Relaxed structures from a DFT study of the hcp Ti(0001) / fcc Rh(111) junction

They can include metastable forms and reference structures, such as a clean host or a free molecule. Learned potentials proposed many of the starting structures, and made any amorphous part.

The stack (Rh80Ti65, net moment 18.8 μB), relaxed in r2SCAN under constraints:
145
Lattice="10.6673 0 0 -5.3337 9.2382 0 0 0 34" pbc="T T F"
Ti 6.154 0.237 6.5
Ti 3.282 0.948 6.5
Ti 0.41 1.658 6.5
Ti 8.206 2.369 6.5
Ti 5.334 3.079 6.5
Ti 2.462 3.79 6.5
Ti -0.41 4.501 6.5
Ti 7.385 5.211 6.5
Ti 4.513 5.922 6.5
Ti 1.641 6.633 6.5
Ti -1.231 7.343 6.5
Ti -4.103 8.054 6.5
Ti 3.693 8.764 6.5
Ti 0 0 8.805
Ti 7.795 0.711 8.805
Ti 4.923 1.421 8.805
Ti 2.051 2.132 8.805
Ti -0.821 2.843 8.805
Ti 6.975 3.553 8.805
Ti 4.103 4.264 8.805
Ti 1.231 4.974 8.805
Ti -1.641 5.685 8.805
Ti 6.154 6.396 8.805
Ti 3.282 7.106 8.805
Ti 0.41 7.817 8.805
Ti -2.462 8.528 8.805
Ti 8.208 2.367 11.144
Ti -0.401 4.503 11.149
Ti 7.389 5.209 11.142
Ti 4.518 5.92 11.144
Ti -1.227 7.342 11.143
Ti -4.104 8.053 11.148
Ti 6.154 0.233 11.152
Ti 3.279 0.947 11.164
Ti 0.42 1.66 11.162
Ti 5.339 3.072 11.151
Ti 2.468 3.782 11.166
Ti 1.648 6.627 11.153
Ti 3.698 8.767 11.153
Ti -0.855 2.852 13.449
Ti 6.965 3.542 13.448
Ti -1.622 5.673 13.445
Ti 6.162 6.415 13.447
Ti 0.011 0.023 13.48
Ti 7.783 0.722 13.486
Ti 4.905 1.407 13.479
Ti 2.057 2.132 13.509
Ti 4.143 4.289 13.455
Ti 1.257 4.959 13.481
Ti 3.309 7.111 13.485
Ti 0.416 7.791 13.483
Ti -2.447 8.484 13.452
Ti 6.142 0.159 15.747
Ti -0.332 4.559 15.743
Ti 7.394 5.209 15.708
Ti 3.653 8.816 15.747
Ti 3.24 0.813 15.766
Ti 0.319 1.758 15.764
Ti 8.151 2.389 15.776
Ti 5.36 2.971 15.751
Ti 2.609 3.823 15.77
Ti 4.588 5.962 15.774
Ti 1.73 6.651 15.753
Ti -1.213 7.269 15.771
Ti -4.18 8.092 15.754
Rh 8.838 1.293 17.83
Rh 6.146 1.426 17.828
Rh 7.424 3.693 17.823
Rh -1.916 5.945 17.823
Rh 3.345 5.945 17.837
Rh 0.685 5.961 17.832
Rh 6.131 5.973 17.823
Rh 4.806 8.212 17.824
Rh 2.098 8.283 17.805
Rh -0.546 8.364 17.829
Rh 0.841 1.289 17.943
Rh -0.608 3.593 17.858
Rh 4.734 3.744 17.867
Rh -3.146 8.268 17.86
Rh 3.466 1.436 17.955
Rh 2.027 3.636 17.973
Rh -0.557 2.088 20.147
Rh 7.457 2.11 20.123
Rh -1.902 4.421 20.12
Rh 6.098 4.441 20.121
Rh -3.223 6.741 20.12
Rh 4.747 6.73 20.123
Rh -0.566 6.764 20.121
Rh 2.08 6.75 20.128
Rh -4.561 9.017 20.147
Rh 3.438 9.029 20.126
Rh -1.875 9.072 20.147
Rh 0.786 9.065 20.126
Rh 2.104 2.118 20.188
Rh 4.797 2.144 20.153
Rh 0.736 4.441 20.153
Rh 3.405 4.441 20.153
Rh 2.107 0.576 22.348
Rh 4.778 0.59 22.34
Rh 7.443 0.581 22.335
Rh 10.107 0.568 22.34
Rh 0.765 2.887 22.349
Rh 3.438 2.896 22.35
Rh 6.112 2.897 22.335
Rh 8.774 2.887 22.336
Rh -0.574 5.204 22.334
Rh 2.09 5.203 22.342
Rh 4.765 5.199 22.337
Rh 7.436 5.2 22.331
Rh -1.897 7.514 22.335
Rh 0.765 7.515 22.335
Rh 3.432 7.504 22.335
Rh 6.103 7.499 22.333
Rh 0.771 1.351 24.512
Rh 3.438 1.351 24.512
Rh 6.105 1.351 24.512
Rh 8.772 1.351 24.512
Rh -0.562 3.66 24.512
Rh 2.105 3.66 24.512
Rh 4.772 3.66 24.512
Rh 7.438 3.66 24.512
Rh -1.895 5.97 24.512
Rh 0.771 5.97 24.512
Rh 3.438 5.97 24.512
Rh 6.105 5.97 24.512
Rh -3.229 8.279 24.512
Rh -0.562 8.279 24.512
Rh 2.105 8.279 24.512
Rh 4.772 8.279 24.512
Rh -0.562 2.121 26.715
Rh 2.105 2.121 26.715
Rh 4.772 2.121 26.715
Rh 7.438 2.121 26.715
Rh -1.895 4.43 26.715
Rh 0.771 4.43 26.715
Rh 3.438 4.43 26.715
Rh 6.105 4.43 26.715
Rh -3.229 6.74 26.715
Rh -0.562 6.74 26.715
Rh 2.105 6.74 26.715
Rh 4.772 6.74 26.715
Rh -4.562 9.049 26.715
Rh -1.896 9.049 26.715
Rh 0.771 9.049 26.715
Rh 3.438 9.049 26.715

One of the parted halves (Ti65), relaxed in r2SCAN with the first 26 atoms held:
65
Lattice="10.6673 0 0 -5.3337 9.2382 0 0 0 34" pbc="T T F"
Ti 6.154 0.237 6.5
Ti 3.282 0.948 6.5
Ti 0.41 1.658 6.5
Ti 8.206 2.369 6.5
Ti 5.334 3.079 6.5
Ti 2.462 3.79 6.5
Ti -0.41 4.501 6.5
Ti 7.385 5.211 6.5
Ti 4.513 5.922 6.5
Ti 1.641 6.633 6.5
Ti -1.231 7.343 6.5
Ti -4.103 8.054 6.5
Ti 3.693 8.764 6.5
Ti 0 0 8.805
Ti 7.795 0.711 8.805
Ti 4.923 1.421 8.805
Ti 2.051 2.132 8.805
Ti -0.821 2.843 8.805
Ti 6.975 3.553 8.805
Ti 4.103 4.264 8.805
Ti 1.231 4.974 8.805
Ti -1.641 5.685 8.805
Ti 6.154 6.396 8.805
Ti 3.282 7.106 8.805
Ti 0.41 7.817 8.805
Ti -2.462 8.528 8.805
Ti 6.154 0.237 11.122
Ti 3.283 0.948 11.123
Ti 0.412 1.658 11.123
Ti 8.206 2.368 11.123
Ti 5.335 3.079 11.123
Ti 2.461 3.789 11.122
Ti -0.411 4.501 11.123
Ti 7.386 5.212 11.123
Ti 4.514 5.922 11.122
Ti 1.643 6.633 11.123
Ti -1.229 7.341 11.123
Ti -4.104 8.054 11.122
Ti 3.693 8.764 11.123
Ti -0.001 0.004 13.492
Ti 7.793 0.71 13.492
Ti 4.925 1.421 13.492
Ti 2.052 2.131 13.495
Ti -0.817 2.841 13.491
Ti 6.977 3.557 13.492
Ti 4.103 4.264 13.491
Ti 1.23 4.977 13.491
Ti -1.643 5.685 13.494
Ti 6.154 6.394 13.493
Ti 3.285 7.106 13.493
Ti 0.412 7.817 13.493
Ti -2.46 8.529 13.49
Ti 6.153 0.239 15.64
Ti 3.285 0.947 15.639
Ti 0.41 1.658 15.643
Ti 8.208 2.369 15.636
Ti 5.334 3.08 15.635
Ti 2.462 3.793 15.638
Ti -0.41 4.5 15.636
Ti 7.384 5.213 15.643
Ti 4.514 5.92 15.639
Ti 1.642 6.633 15.638
Ti -1.231 7.345 15.638
Ti -4.103 8.056 15.633
Ti 3.692 8.767 15.638

One of the parted halves (Ti65, net moment 33 μB), relaxed in r2SCAN with the first 26 atoms held:
65
Lattice="10.6673 0 0 -5.3337 9.2382 0 0 0 34" pbc="T T F"
Ti 6.154 0.237 6.5
Ti 3.282 0.948 6.5
Ti 0.41 1.658 6.5
Ti 8.206 2.369 6.5
Ti 5.334 3.079 6.5
Ti 2.462 3.79 6.5
Ti -0.41 4.501 6.5
Ti 7.385 5.211 6.5
Ti 4.513 5.922 6.5
Ti 1.641 6.633 6.5
Ti -1.231 7.343 6.5
Ti -4.103 8.054 6.5
Ti 3.693 8.764 6.5
Ti 0 0 8.805
Ti 7.795 0.711 8.805
Ti 4.923 1.421 8.805
Ti 2.051 2.132 8.805
Ti -0.821 2.843 8.805
Ti 6.975 3.553 8.805
Ti 4.103 4.264 8.805
Ti 1.231 4.974 8.805
Ti -1.641 5.685 8.805
Ti 6.154 6.396 8.805
Ti 3.282 7.106 8.805
Ti 0.41 7.817 8.805
Ti -2.462 8.528 8.805
Ti 6.154 0.234 11.147
Ti 3.282 0.945 11.148
Ti 0.411 1.655 11.147
Ti 8.206 2.366 11.147
Ti 5.334 3.077 11.148
Ti 2.462 3.787 11.147
Ti -0.411 4.498 11.147
Ti 7.385 5.208 11.147
Ti 4.513 5.919 11.147
Ti 1.642 6.629 11.147
Ti -1.23 7.341 11.147
Ti -4.102 8.051 11.147
Ti 3.692 8.762 11.147
Ti 0 -0.001 13.53
Ti 7.793 0.709 13.529
Ti 4.922 1.418 13.53
Ti 2.051 2.129 13.529
Ti -0.82 2.838 13.529
Ti 6.978 3.551 13.53
Ti 4.101 4.263 13.53
Ti 1.23 4.972 13.53
Ti -1.643 5.684 13.53
Ti 6.153 6.391 13.529
Ti 3.284 7.104 13.529
Ti 0.411 7.814 13.529
Ti -2.46 8.525 13.53
Ti 6.154 0.233 15.726
Ti 3.282 0.944 15.725
Ti 0.413 1.655 15.726
Ti 8.207 2.364 15.726
Ti 5.335 3.076 15.723
Ti 2.462 3.785 15.725
Ti -0.411 4.496 15.724
Ti 7.386 5.209 15.727
Ti 4.514 5.918 15.727
Ti 1.643 6.629 15.724
Ti -1.228 7.339 15.725
Ti -4.102 8.049 15.724
Ti 3.693 8.761 15.723

One of the parted halves (Rh80), relaxed in r2SCAN with the first 32 atoms held:
80
Lattice="10.6673 0 0 -5.3337 9.2382 0 0 0 34" pbc="T T F"
Rh 0.771 1.351 24.512
Rh 3.438 1.351 24.512
Rh 6.105 1.351 24.512
Rh 8.772 1.351 24.512
Rh -0.562 3.66 24.512
Rh 2.105 3.66 24.512
Rh 4.772 3.66 24.512
Rh 7.438 3.66 24.512
Rh -1.895 5.97 24.512
Rh 0.771 5.97 24.512
Rh 3.438 5.97 24.512
Rh 6.105 5.97 24.512
Rh -3.229 8.279 24.512
Rh -0.562 8.279 24.512
Rh 2.105 8.279 24.512
Rh 4.772 8.279 24.512
Rh -0.562 2.121 26.715
Rh 2.105 2.121 26.715
Rh 4.772 2.121 26.715
Rh 7.438 2.121 26.715
Rh -1.895 4.43 26.715
Rh 0.771 4.43 26.715
Rh 3.438 4.43 26.715
Rh 6.105 4.43 26.715
Rh -3.229 6.74 26.715
Rh -0.562 6.74 26.715
Rh 2.105 6.74 26.715
Rh 4.772 6.74 26.715
Rh -4.562 9.049 26.715
Rh -1.896 9.049 26.715
Rh 0.771 9.049 26.715
Rh 3.438 9.049 26.715
Rh 0.774 1.351 17.954
Rh 3.44 1.351 17.955
Rh 6.107 1.35 17.955
Rh 8.773 1.351 17.955
Rh -0.56 3.66 17.954
Rh 2.106 3.661 17.954
Rh 4.774 3.66 17.954
Rh 7.44 3.66 17.954
Rh -1.893 5.97 17.953
Rh 0.772 5.969 17.954
Rh 3.441 5.971 17.954
Rh 6.106 5.97 17.954
Rh -3.228 8.28 17.954
Rh -0.56 8.279 17.955
Rh 2.106 8.28 17.954
Rh 4.773 8.28 17.954
Rh -0.564 2.122 20.119
Rh 2.103 2.121 20.119
Rh 4.77 2.122 20.118
Rh 7.437 2.121 20.119
Rh -1.898 4.431 20.119
Rh 0.77 4.431 20.119
Rh 3.437 4.431 20.118
Rh 6.103 4.431 20.119
Rh -3.231 6.74 20.118
Rh -0.564 6.74 20.117
Rh 2.103 6.74 20.12
Rh 4.77 6.741 20.119
Rh 3.436 9.05 20.12
Rh -4.564 9.05 20.117
Rh -1.897 9.05 20.119
Rh 0.77 9.05 20.119
Rh 2.104 0.581 22.318
Rh 4.771 0.582 22.318
Rh 7.437 0.582 22.318
Rh 10.104 0.582 22.318
Rh 0.77 2.891 22.318
Rh 3.437 2.891 22.318
Rh 6.104 2.891 22.318
Rh 8.771 2.891 22.318
Rh -0.563 5.201 22.317
Rh 2.104 5.201 22.318
Rh 4.771 5.201 22.318
Rh 7.437 5.201 22.317
Rh -1.897 7.51 22.318
Rh 0.77 7.51 22.317
Rh 3.437 7.51 22.318
Rh 6.104 7.51 22.318
